Relaxed structures from a DFT study of ZnMe2 adsorbed on bare anatase TiO2(101)

They can include metastable forms and reference structures, such as a clean host or a free molecule. Learned potentials proposed many of the starting structures, and made any amorphous part.

A slab (C2H6O96Ti48Zn), relaxed in r2SCAN+rVV10 with the first 36 atoms held:
153
Lattice="11.3252 0 0 0 10.2475 0 0 0 34" pbc="T T F"
O 3.773 1.525 5
O 7.548 1.525 5
O 11.323 1.525 5
O 1.885 6.649 5
O 5.661 6.649 5
O 9.436 6.649 5
O 1.886 3.627 5.66
O 5.661 3.627 5.66
O 9.436 3.627 5.66
O 3.773 8.751 5.66
O 7.548 8.751 5.66
O 11.323 8.751 5.66
Ti 3.774 3.12 5.878
Ti 7.549 3.12 5.878
Ti 11.324 3.12 5.878
Ti 1.886 8.243 5.878
Ti 5.661 8.243 5.878
Ti 9.436 8.243 5.878
Ti 3.773 0.345 6.408
Ti 7.548 0.345 6.408
Ti 11.323 0.345 6.408
O 3.773 5.083 6.402
O 7.548 5.083 6.402
O 11.323 5.083 6.402
Ti 1.885 5.469 6.408
Ti 5.66 5.469 6.408
Ti 9.435 5.469 6.408
O 1.886 10.207 6.402
O 5.661 10.207 6.402
O 9.436 10.207 6.402
O 3.773 2.171 7.378
O 7.549 2.171 7.378
O 11.324 2.171 7.378
O 1.886 7.295 7.378
O 5.661 7.295 7.378
O 9.436 7.295 7.378
O 3.774 10.166 8.449
O 7.548 10.166 8.449
O 11.323 10.167 8.449
O 1.885 5.036 8.456
O 5.661 5.039 8.452
O 9.436 5.036 8.456
Ti 3.773 1.672 9.319
Ti 7.549 1.672 9.319
Ti 11.324 1.674 9.318
Ti 1.887 6.786 9.321
Ti 5.661 6.793 9.322
Ti 9.435 6.786 9.321
O 1.885 2.072 9.371
O 5.661 2.073 9.37
O 9.436 2.072 9.371
O 3.773 7.191 9.371
O 7.549 7.191 9.371
O 11.324 7.189 9.371
O 1.886 8.688 9.934
O 5.661 8.689 9.937
O 9.436 8.688 9.934
O 3.773 3.565 9.952
O 7.549 3.565 9.953
O 11.324 3.564 9.954
Ti 1.886 3.949 10.006
Ti 9.436 3.949 10.006
Ti 5.661 3.953 9.995
Ti 3.772 9.073 9.986
Ti 7.55 9.073 9.987
Ti 11.324 9.07 9.983
O 3.771 0.612 10.841
O 7.551 0.612 10.841
O 11.324 0.612 10.842
O 1.886 5.729 10.849
O 5.661 5.734 10.844
O 9.436 5.729 10.849
O 11.324 8.655 11.945
O 1.882 3.521 11.982
O 5.661 3.531 11.966
O 9.44 3.521 11.982
O 3.772 8.657 11.951
O 7.55 8.657 11.951
Ti 3.772 0.199 12.804
Ti 7.55 0.199 12.804
Ti 11.324 0.205 12.793
Ti 1.888 5.302 12.818
Ti 5.661 5.315 12.817
Ti 9.435 5.302 12.818
O 1.885 0.585 12.864
O 5.661 0.588 12.854
O 9.437 0.585 12.864
O 3.772 5.697 12.861
O 7.55 5.697 12.861
O 11.324 5.694 12.861
O 1.885 7.194 13.424
O 5.661 7.197 13.425
O 9.437 7.194 13.425
O 3.772 2.071 13.454
O 7.55 2.071 13.453
O 11.324 2.064 13.475
Ti 1.887 2.468 13.531
Ti 5.661 2.474 13.493
Ti 9.435 2.468 13.531
Ti 3.771 7.595 13.473
Ti 7.551 7.595 13.473
Ti 11.324 7.588 13.459
O 11.324 9.347 14.327
O 3.775 9.353 14.336
O 7.547 9.353 14.336
O 1.885 4.232 14.367
O 5.661 4.238 14.356
O 9.437 4.232 14.367
O 5.661 1.999 15.433
O 3.769 7.111 15.42
O 7.553 7.111 15.42
O 11.324 7.112 15.418
O 1.9 1.985 15.485
O 9.422 1.985 15.485
Ti 11.324 8.961 16.316
Ti 1.881 3.824 16.411
Ti 5.661 3.828 16.402
Ti 9.441 3.824 16.411
O 3.772 4.217 16.404
O 7.551 4.217 16.405
O 11.324 4.231 16.403
Ti 3.772 8.951 16.366
Ti 7.55 8.951 16.366
O 5.661 9.335 16.363
O 1.886 9.357 16.364
O 9.436 9.356 16.364
Ti 5.661 1.046 16.929
Ti 3.771 6.176 16.928
Ti 7.551 6.176 16.928
Ti 11.324 6.195 16.938
Ti 1.911 1.046 17.021
Ti 9.411 1.046 17.021
O 3.79 0.541 17.142
O 7.532 0.541 17.142
O 11.324 0.549 17.14
O 1.883 5.683 17.161
O 5.661 5.673 17.153
O 9.439 5.683 17.161
O 5.661 2.647 17.807
O 1.876 2.682 17.838
O 9.447 2.682 17.838
O 3.772 7.784 17.788
O 7.551 7.784 17.788
O 11.324 7.822 17.782
H 2.421 9.324 19.236
H 8.912 9.32 19.236
Zn 0.002 10.223 19.377
H 2.508 0.843 19.479
H 8.82 0.838 19.475
C 1.923 10.187 19.683
C 9.407 10.184 19.683
H 2.005 10.064 20.768
H 9.32 10.063 20.768

A slab (C2H6O96Ti48Zn), relaxed in r2SCAN+rVV10 with the first 36 atoms held:
153
Lattice="11.3252 0 0 0 10.2475 0 0 0 34" pbc="T T F"
O 3.773 1.525 5
O 7.548 1.525 5
O 11.323 1.525 5
O 1.885 6.649 5
O 5.661 6.649 5
O 9.436 6.649 5
O 1.886 3.627 5.66
O 5.661 3.627 5.66
O 9.436 3.627 5.66
O 3.773 8.751 5.66
O 7.548 8.751 5.66
O 11.323 8.751 5.66
Ti 3.774 3.12 5.878
Ti 7.549 3.12 5.878
Ti 11.324 3.12 5.878
Ti 1.886 8.243 5.878
Ti 5.661 8.243 5.878
Ti 9.436 8.243 5.878
Ti 3.773 0.345 6.408
Ti 7.548 0.345 6.408
Ti 11.323 0.345 6.408
O 3.773 5.083 6.402
O 7.548 5.083 6.402
O 11.323 5.083 6.402
Ti 1.885 5.469 6.408
Ti 5.66 5.469 6.408
Ti 9.435 5.469 6.408
O 1.886 10.207 6.402
O 5.661 10.207 6.402
O 9.436 10.207 6.402
O 3.773 2.171 7.378
O 7.549 2.171 7.378
O 11.324 2.171 7.378
O 1.886 7.295 7.378
O 5.661 7.295 7.378
O 9.436 7.295 7.378
O 5.661 5.041 8.45
O 1.886 5.041 8.451
O 9.436 5.041 8.451
O 3.773 10.163 8.451
O 7.549 10.163 8.451
O 11.324 10.161 8.456
Ti 3.774 1.669 9.321
Ti 7.548 1.669 9.321
Ti 11.323 1.662 9.321
Ti 1.886 6.794 9.32
Ti 5.661 6.794 9.321
Ti 9.437 6.794 9.321
O 1.885 2.067 9.372
O 5.661 2.069 9.369
O 9.437 2.068 9.371
O -0.001 7.193 9.372
O 3.773 7.194 9.37
O 7.549 7.194 9.37
O 3.773 3.564 9.941
O 7.549 3.565 9.941
O 11.323 3.564 9.938
O 1.886 8.688 9.947
O 5.661 8.688 9.946
O 9.437 8.688 9.947
Ti 1.884 3.947 9.989
Ti 9.438 3.949 9.989
Ti 5.661 3.95 9.989
Ti 3.773 9.075 9.992
Ti 7.549 9.075 9.992
Ti 11.324 9.072 10.004
O 3.775 0.609 10.843
O 7.547 0.609 10.843
O 11.323 0.605 10.849
O 1.885 5.733 10.845
O 5.661 5.733 10.842
O 9.439 5.734 10.844
O 1.882 3.527 11.956
O 5.66 3.53 11.957
O 9.44 3.529 11.955
O -0.001 8.642 11.977
O 3.769 8.652 11.961
O 7.554 8.652 11.961
Ti 3.775 0.187 12.814
Ti 7.547 0.186 12.814
Ti 11.322 0.175 12.817
Ti 1.885 5.317 12.802
Ti 5.662 5.313 12.809
Ti 9.438 5.316 12.808
O 1.884 0.572 12.858
O 5.661 0.571 12.862
O 9.438 0.571 12.86
O 0 5.699 12.868
O 3.773 5.7 12.86
O 7.55 5.7 12.859
O 3.775 2.069 13.425
O 7.547 2.07 13.422
O 11.323 2.063 13.446
O 5.662 7.195 13.424
Ti 1.884 2.459 13.475
Ti 5.661 2.471 13.482
Ti 9.437 2.465 13.475
O 1.886 7.186 13.456
O 9.437 7.188 13.453
Ti -0.001 7.586 13.523
Ti 3.775 7.594 13.486
Ti 7.548 7.594 13.487
O 1.887 4.219 14.343
O 5.664 4.224 14.347
O 9.438 4.222 14.344
O -0.001 9.345 14.362
O 3.768 9.352 14.353
O 7.55 9.351 14.353
O 1.914 1.972 15.426
O 5.662 1.973 15.431
O 9.404 1.98 15.421
O 3.805 7.11 15.428
O 7.527 7.105 15.43
O 11.319 7.098 15.478
Ti 1.886 3.837 16.346
Ti 5.665 3.798 16.394
Ti 9.443 3.818 16.367
O -0.001 4.214 16.373
O 3.779 4.193 16.38
O 7.55 4.189 16.386
Ti 3.772 8.934 16.401
Ti 7.547 8.93 16.4
Ti 11.322 8.927 16.402
O 1.888 9.328 16.402
O 5.659 9.325 16.393
O 9.431 9.319 16.401
Ti 1.884 1.036 16.931
Ti 5.66 1.028 16.935
Ti 9.432 1.034 16.92
Ti 3.791 6.155 16.923
Ti 7.542 6.152 16.927
Ti 11.323 6.159 17.017
O 11.32 0.548 17.091
O 1.907 5.667 17.096
O 9.42 5.659 17.12
O 3.772 0.532 17.164
O 7.547 0.528 17.161
O 5.665 5.638 17.164
O 5.661 2.631 17.806
O 9.486 2.639 17.796
O 1.845 2.664 17.794
O 0 7.784 17.835
O 3.773 7.752 17.803
O 7.545 7.752 17.804
H 10.534 4.998 19.063
H 0.988 5.303 19.233
C 0.115 4.782 19.64
H 1.41 0.489 19.707
Zn 0.4 2.859 19.661
H 10.99 0.409 19.919
C 0.553 0.995 20.171
H 11.263 5.216 20.626
H 0.701 0.902 21.25

A slab (C2H6O96Ti48Zn), relaxed in r2SCAN+rVV10 with the first 36 atoms held:
153
Lattice="11.3252 0 0 0 10.2475 0 0 0 34" pbc="T T F"
O 3.773 1.525 5
O 7.548 1.525 5
O 11.323 1.525 5
O 1.885 6.649 5
O 5.661 6.649 5
O 9.436 6.649 5
O 1.886 3.627 5.66
O 5.661 3.627 5.66
O 9.436 3.627 5.66
O 3.773 8.751 5.66
O 7.548 8.751 5.66
O 11.323 8.751 5.66
Ti 3.774 3.12 5.878
Ti 7.549 3.12 5.878
Ti 11.324 3.12 5.878
Ti 1.886 8.243 5.878
Ti 5.661 8.243 5.878
Ti 9.436 8.243 5.878
Ti 3.773 0.345 6.408
Ti 7.548 0.345 6.408
Ti 11.323 0.345 6.408
O 3.773 5.083 6.402
O 7.548 5.083 6.402
O 11.323 5.083 6.402
Ti 1.885 5.469 6.408
Ti 5.66 5.469 6.408
Ti 9.435 5.469 6.408
O 1.886 10.207 6.402
O 5.661 10.207 6.402
O 9.436 10.207 6.402
O 3.773 2.171 7.378
O 7.549 2.171 7.378
O 11.324 2.171 7.378
O 1.886 7.295 7.378
O 5.661 7.295 7.378
O 9.436 7.295 7.378
O 7.549 10.164 8.45
O 1.885 5.037 8.457
O 5.66 5.04 8.451
O 9.436 5.04 8.451
O 3.774 10.165 8.451
O 11.323 10.165 8.451
Ti 3.773 1.67 9.32
Ti 7.548 1.671 9.32
Ti 11.323 1.669 9.32
Ti 1.886 6.785 9.318
Ti 5.661 6.793 9.321
Ti 9.437 6.794 9.321
O 1.885 2.069 9.372
O 5.661 2.071 9.37
O 9.436 2.071 9.37
O 0 7.191 9.371
O 3.772 7.191 9.371
O 7.549 7.193 9.37
O 3.773 3.564 9.947
O 7.548 3.565 9.947
O 11.323 3.564 9.947
O 1.886 8.688 9.94
O 5.661 8.688 9.941
O 9.437 8.688 9.941
Ti 1.885 3.943 10.008
Ti 5.66 3.951 9.992
Ti 9.436 3.952 9.992
Ti 0.002 9.072 9.991
Ti 3.771 9.073 9.989
Ti 7.549 9.074 9.988
O 0 0.61 10.845
O 3.771 0.611 10.844
O 7.548 0.609 10.841
O 1.887 5.729 10.849
O 5.662 5.734 10.844
O 9.437 5.734 10.844
O 1.885 3.519 11.979
O 5.654 3.53 11.961
O 9.44 3.532 11.962
O 0.001 8.652 11.958
O 3.772 8.654 11.955
O 7.55 8.654 11.957
Ti 3.774 0.194 12.808
Ti 7.547 0.191 12.808
Ti 11.321 0.192 12.808
Ti 1.887 5.301 12.804
Ti 5.664 5.315 12.812
Ti 9.438 5.316 12.814
O 1.885 0.578 12.868
O 5.66 0.58 12.857
O 9.436 0.58 12.857
O 0.002 5.698 12.861
O 3.773 5.697 12.862
O 7.55 5.701 12.859
O 7.547 2.073 13.426
O 1.887 7.192 13.437
O 5.662 7.195 13.43
O 9.438 7.194 13.434
O 3.773 2.066 13.456
O 11.322 2.065 13.456
Ti 1.885 2.452 13.534
Ti 5.662 2.473 13.487
Ti 9.434 2.473 13.485
Ti 0.004 7.591 13.483
Ti 3.771 7.592 13.477
Ti 7.55 7.597 13.483
O 11.32 9.349 14.345
O 3.775 9.351 14.342
O 7.548 9.352 14.346
O 1.886 4.228 14.359
O 5.669 4.231 14.351
O 9.44 4.233 14.353
O 5.678 1.987 15.433
O 9.407 1.991 15.427
O 3.785 7.111 15.425
O 7.549 7.104 15.433
O 11.319 7.107 15.434
O 1.883 1.975 15.483
Ti 1.893 3.839 16.356
Ti 5.663 3.821 16.394
Ti 9.443 3.82 16.395
O 0.001 4.213 16.395
O 3.782 4.223 16.373
O 7.552 4.208 16.396
Ti 7.545 8.933 16.391
Ti 3.777 8.95 16.371
Ti 11.321 8.952 16.373
O 5.662 9.332 16.373
O 9.43 9.327 16.378
O 1.887 9.357 16.369
Ti 5.668 1.042 16.934
Ti 9.422 1.037 16.92
Ti 0.002 6.176 16.947
Ti 3.779 6.175 16.932
Ti 7.552 6.161 16.938
Ti 1.892 1.017 17.038
O 11.303 0.551 17.117
O 1.892 5.674 17.141
O 3.788 0.539 17.151
O 7.544 0.527 17.167
O 5.664 5.661 17.164
O 9.439 5.66 17.165
O 5.653 2.646 17.805
O 9.45 2.635 17.803
O 1.923 2.716 17.816
O 0.008 7.787 17.798
O 3.765 7.785 17.792
O 7.545 7.767 17.805
H 2.034 9.813 18.806
C 1.683 0.216 19.618
Zn 1.095 2.106 19.679
H 10.794 3.99 19.734
H 0.845 9.902 20.039
H 1.074 4.557 20.242
H 2.506 0.184 20.341
C 0.344 3.75 20.346
H 0.023 3.713 21.387

A slab (C2H6O96Ti48Zn), relaxed in r2SCAN+rVV10 with the first 36 atoms held:
153
Lattice="11.3252 0 0 0 10.2475 0 0 0 34" pbc="T T F"
O 3.773 1.525 5
O 7.548 1.525 5
O 11.323 1.525 5
O 1.885 6.649 5
O 5.661 6.649 5
O 9.436 6.649 5
O 1.886 3.627 5.66
O 5.661 3.627 5.66
O 9.436 3.627 5.66
O 3.773 8.751 5.66
O 7.548 8.751 5.66
O 11.323 8.751 5.66
Ti 3.774 3.12 5.878
Ti 7.549 3.12 5.878
Ti 11.324 3.12 5.878
Ti 1.886 8.243 5.878
Ti 5.661 8.243 5.878
Ti 9.436 8.243 5.878
Ti 3.773 0.345 6.408
Ti 7.548 0.345 6.408
Ti 11.323 0.345 6.408
O 3.773 5.083 6.402
O 7.548 5.083 6.402
O 11.323 5.083 6.402
Ti 1.885 5.469 6.408
Ti 5.66 5.469 6.408
Ti 9.435 5.469 6.408
O 1.886 10.207 6.402
O 5.661 10.207 6.402
O 9.436 10.207 6.402
O 3.773 2.171 7.378
O 7.549 2.171 7.378
O 11.324 2.171 7.378
O 1.886 7.295 7.378
O 5.661 7.295 7.378
O 9.436 7.295 7.378
O 7.548 10.164 8.45
O 1.885 5.037 8.455
O 5.66 5.039 8.45
O 9.436 5.039 8.45
O 3.774 10.165 8.451
O 11.323 10.165 8.451
Ti 3.773 1.67 9.32
Ti 7.548 1.67 9.32
Ti 11.323 1.67 9.319
Ti 1.886 6.786 9.321
Ti 5.661 6.792 9.321
Ti 9.435 6.792 9.321
O 1.885 2.069 9.372
O 5.66 2.07 9.37
O 9.436 2.07 9.37
O -0.001 7.191 9.371
O 3.773 7.191 9.371
O 7.548 7.192 9.369
O 3.772 3.564 9.946
O 7.548 3.564 9.945
O 11.324 3.564 9.946
O 1.886 8.688 9.938
O 5.66 8.688 9.941
O 9.436 8.688 9.94
Ti 1.885 3.947 10.003
Ti 5.66 3.951 9.991
Ti 9.436 3.951 9.991
Ti 0 9.071 9.988
Ti 3.772 9.073 9.988
Ti 7.548 9.074 9.988
O -0.001 0.609 10.845
O 3.771 0.609 10.844
O 7.548 0.609 10.842
O 1.886 5.728 10.848
O 5.662 5.732 10.843
O 9.435 5.732 10.843
O 1.885 3.518 11.976
O 5.655 3.528 11.961
O 9.44 3.528 11.96
O 0.002 8.65 11.955
O 3.769 8.652 11.955
O 7.549 8.653 11.956
Ti 3.771 0.191 12.808
Ti 7.547 0.188 12.809
Ti 11.324 0.192 12.802
Ti 1.887 5.298 12.816
Ti 5.662 5.309 12.813
Ti 9.434 5.31 12.814
O 1.884 0.574 12.867
O 5.659 0.576 12.858
O 9.437 0.576 12.86
O 0 5.695 12.857
O 3.772 5.694 12.859
O 7.548 5.693 12.862
O 7.547 2.071 13.423
O 1.886 7.186 13.445
O 5.662 7.193 13.421
O 9.434 7.192 13.424
O 3.772 2.063 13.452
O 11.323 2.062 13.455
Ti 1.885 2.462 13.522
Ti 5.661 2.469 13.486
Ti 9.434 2.47 13.486
Ti 0 7.582 13.475
Ti 3.772 7.588 13.474
Ti 7.548 7.594 13.481
O 3.772 9.345 14.343
O 7.545 9.347 14.346
O 11.323 9.342 14.342
O 1.885 4.221 14.361
O 5.659 4.226 14.352
O 9.441 4.228 14.352
O 5.682 1.98 15.429
O 9.405 1.985 15.427
O 3.806 7.103 15.42
O 7.547 7.096 15.43
O 11.294 7.096 15.425
O 1.889 1.973 15.477
Ti 11.324 8.96 16.345
Ti 1.887 3.803 16.401
Ti 5.662 3.805 16.399
Ti 9.437 3.809 16.4
O 3.778 4.194 16.4
O 7.551 4.2 16.392
O 11.322 4.203 16.402
Ti 3.767 8.941 16.366
Ti 7.544 8.921 16.393
O 1.885 9.337 16.372
O 5.66 9.312 16.385
O 9.43 9.315 16.379
Ti 5.668 1.028 16.926
Ti 9.419 1.03 16.922
Ti 0 6.159 16.929
Ti 3.777 6.157 16.919
Ti 7.549 6.151 16.934
Ti 1.886 1.035 17.016
O 3.789 0.534 17.119
O 11.302 0.542 17.096
O 1.89 5.672 17.089
O 7.544 0.514 17.163
O 5.662 5.651 17.16
O 9.438 5.655 17.163
O 5.664 2.627 17.803
O 9.436 2.628 17.802
O 1.885 2.66 17.834
O 0.04 7.786 17.793
O 3.724 7.761 17.795
O 7.548 7.753 17.805
H 2.679 10.123 19.062
H 0.898 0.173 19.229
C 1.772 9.904 19.637
H 0.485 5.61 19.706
Zn 1.492 7.981 19.658
H 2.23 5.53 19.915
C 1.343 6.116 20.168
H 1.947 0.092 20.624
H 1.198 6.023 21.248
